Relaxed structures from a DFT study of the gas-phase protolysis RhCp(CO)2 + CH3OH → Rh(CH3O)(CO)2 + CpH

They can include metastable forms and fragments. Learned potentials proposed many of the starting structures.

The products' complex (8 C, 9 H, 3 O and 1 Rh atoms, singlet), relaxed in ωB97X-D3(BJ):
21
pbc="F F F"
Rh -0.886 0.289 0.336
C 2.233 -0.331 1.016
H 2.778 0.258 1.756
C 2.163 -1.675 0.953
H 2.626 -2.378 1.648
C 1.308 -2.092 -0.212
H 1.908 -2.634 -0.967
C 0.848 -0.778 -0.794
H 0.372 -0.666 -1.769
C 1.435 0.247 -0.084
H 1.444 1.294 -0.391
C -0.779 -0.867 1.799
O -0.722 -1.58 2.691
C -2.561 0.917 0.927
O -3.573 1.295 1.284
C -1.846 2.313 -1.653
H -2.033 3.117 -0.912
H -2.814 1.802 -1.841
H -1.555 2.808 -2.599
O -0.833 1.434 -1.259
H 0.487 -2.773 0.07
